Relaxed surfaces of ReSi (P-6m2)

Miller indices refer to the conventional cell with roughly a = 3.1 Å, c = 3.3 Å. A slab's termination, or an adsorbate's site, needn't be the most stable one. Unless it was free, the lattice is the bulk crystal's, which may come from another functional.

A (10-11) slab (8 Re and 8 Si atoms), relaxed in r2SCAN with the first 6 atoms held:
16
Lattice="3.1838 0 0 1.5919 4.2513 0 0 0 29.5607" pbc="T T F"
Re 1.592 3.138 11.807
Si 3.184 3.773 13.556
Re 3.184 1.35 13.906
Si 1.592 1.985 15.655
Re 3.184 3.813 16.005
Si 3.184 0.197 17.753
Si 1.592 0.383 7.154
Re 3.184 2.201 7.732
Si 1.592 3.07 9.31
Re 1.592 0.649 9.71
Si 3.184 1.317 11.454
Re 1.592 2.037 18.077
Si 3.184 2.733 19.809
Re 3.184 0.316 20.183
Re 3.184 2.935 22.103
Si 1.592 1.1 22.173

A (11-21) slab (22 Re and 22 Si atoms), relaxed in r2SCAN with the first 20 atoms held:
44
Lattice="4.5396 0 0 2.1592 8.7615 0 0 0 29.5183" pbc="T T F"
Si 4.576 1.129 11.545
Si 3.386 5.51 11.545
Re 2.307 1.707 12.259
Re 5.656 6.088 12.259
Si 1.153 3.746 12.974
Si 4.503 8.127 12.974
Re 3.423 4.324 13.688
Re 2.233 8.705 13.688
Si 3.46 1.982 14.402
Si 2.27 6.363 14.402
Re 1.19 2.561 15.116
Re 4.54 6.942 15.116
Si 1.227 0.219 15.83
Si 4.576 4.6 15.83
Re 3.497 0.797 16.545
Re 2.307 5.178 16.545
Si 2.343 2.836 17.259
Si 5.693 7.217 17.259
Re 4.613 3.414 17.973
Re 3.423 7.795 17.973
Si 3.234 2.644 7.414
Si 2.05 7.013 7.41
Re 0.977 2.63 8.177
Re 4.333 7.014 8.175
Si 1.055 0.301 8.55
Si 4.408 4.685 8.55
Re 3.378 0.898 9.452
Re 2.189 5.279 9.453
Si 2.261 2.951 10.147
Si 5.611 7.332 10.147
Re 4.534 3.488 10.845
Re 3.343 7.868 10.846
Si 3.446 5.438 18.669
Si 4.708 1.032 18.778
Re 2.421 1.712 19.306
Re 5.731 5.985 19.291
Si 4.844 8.185 20.248
Si 1.143 3.535 20.377
Re 3.44 4.231 20.76
Re 2.604 7.453 20.974
Re 4.704 1.067 21.157
Re 4.848 6.1 21.814
Si 2.51 1.994 21.87
Si 2.573 5.667 22.729

A (11-22) slab (28 Re and 28 Si atoms), relaxed in r2SCAN:
56
Lattice="4.5396 0 0 0 11.029 0 0 0 30.4064" pbc="T T F"
Si 1.735 0.965 7.304
Re 4.005 10.852 7.566
Si 1.079 8.987 8.033
Si 0.809 3.69 8.322
Re 3.051 2.645 8.528
Re 3.317 8.572 8.543
Si 4.391 6.401 9.175
Re 2.076 5.484 9.541
Si 4.393 0.959 9.574
Re 2.115 11.015 9.624
Si 3.343 3.748 10.635
Re 1.075 2.796 10.69
Re 1.084 8.234 10.658
Si 3.344 9.194 10.749
Re 0.058 5.542 11.743
Si 2.322 6.433 11.725
Re 4.524 0.006 11.848
Si 2.265 0.949 11.823
Re 3.455 2.774 12.942
Si 1.19 3.716 12.937
Si 1.188 9.167 12.904
Re 3.46 8.247 12.967
Si 0.117 6.416 14.039
Si 0.08 0.934 14.083
Re 2.381 5.537 14.058
Re 2.35 11.021 14.078
Re 1.264 2.768 15.203
Si 3.534 3.7 15.203
Re 1.264 8.261 15.203
Si 3.534 9.188 15.203
Si 2.448 0.934 16.324
Re 0.147 5.537 16.348
Re 0.177 11.021 16.328
Si 2.41 6.416 16.367
Re 3.608 8.247 17.439
Re 3.613 2.774 17.464
Si 1.338 3.716 17.469
Si 1.34 9.167 17.503
Re 2.544 0.006 18.558
Si 0.263 0.949 18.583
Re 2.47 5.542 18.664
Si 0.205 6.433 18.682
Re 1.453 2.796 19.716
Re 1.444 8.234 19.748
Si 3.723 9.194 19.657
Si 3.725 3.748 19.772
Si 2.674 0.959 20.832
Re 0.412 11.015 20.783
Re 0.451 5.484 20.866
Si 2.676 6.401 21.232
Re 4.016 2.645 21.878
Re 3.75 8.572 21.863
Si 1.719 3.69 22.084
Si 1.449 8.987 22.373
Re 3.062 10.852 22.841
Si 0.793 0.965 23.102

A (20-21) slab (13 Re and 13 Si atoms), relaxed in r2SCAN with the first 10 atoms held:
26
Lattice="3.1838 0 0 1.5919 7.0347 0 0 0 29.9511" pbc="T T F"
Re 1.592 4.873 12.333
Si 3.184 3.025 12.545
Re 3.184 0.816 13.602
Si 3.184 6.002 13.813
Re 3.184 3.793 14.87
Si 1.592 1.944 15.081
Re 3.184 6.77 16.138
Si 1.592 4.921 16.35
Re 1.592 2.712 17.407
Si 3.184 0.863 17.618
Si 3.184 4.895 7.344
Re 1.592 6.748 7.544
Si 1.592 1.119 8.611
Re 3.184 2.885 8.685
Re 3.184 5.937 9.764
Si 1.592 4.098 10.002
Re 1.592 1.892 11.051
Si 3.184 0.052 11.248
Re 1.592 5.687 18.64
Si 3.184 3.841 18.894
Re 3.184 1.674 19.937
Si 3.184 6.866 20.074
Re 3.184 4.62 21.138
Si 1.592 2.859 21.758
Re 1.592 0.574 22.259
Si 1.592 5.888 22.531

A (10-10) slab (24 Re and 24 Si atoms), relaxed in r2SCAN with the first 24 atoms held:
48
Lattice="6.4718 0 0 -3.2359 6.3676 0 0 0 31.0635" pbc="T T F"
Re 0 0 11.855
Re 3.236 0 11.855
Re 0 3.184 11.855
Re 3.236 3.184 11.855
Si 1.618 1.592 12.774
Si 4.854 1.592 12.774
Si -1.618 4.776 12.774
Si 1.618 4.776 12.774
Re 0 1.592 14.613
Re 3.236 1.592 14.613
Re 0 4.776 14.613
Re 3.236 4.776 14.613
Si 1.618 0 15.532
Si 4.854 0 15.532
Si -1.618 3.184 15.532
Si 1.618 3.184 15.532
Re 0 0 17.37
Re 3.236 0 17.37
Re 0 3.184 17.37
Re 3.236 3.184 17.37
Si 1.618 1.592 18.289
Si 4.854 1.592 18.289
Si -1.618 4.776 18.289
Si 1.618 4.776 18.289
Si -1.618 3.183 7.838
Re -0.044 1.661 9.202
Re 3.28 1.661 9.202
Re -0.043 4.706 9.202
Re 3.279 4.706 9.202
Si 1.618 0.012 9.914
Si 1.618 6.354 9.914
Si 1.618 3.183 9.965
Si -1.618 3.183 10.172
Re 0 1.59 20.117
Re 3.236 1.59 20.117
Re 0.003 4.779 20.112
Re 3.233 4.779 20.112
Si 4.854 0.017 21.033
Si 1.618 3.168 21.029
Si -1.618 3.213 21.075
Si -1.618 6.339 21.079
Re 0.04 3.246 22.812
Re 3.195 3.246 22.812
Re 0.039 6.306 22.815
Re 3.197 6.306 22.815
Si 1.618 1.53 23.521
Si 4.854 1.655 23.518
Si 1.618 4.775 23.848
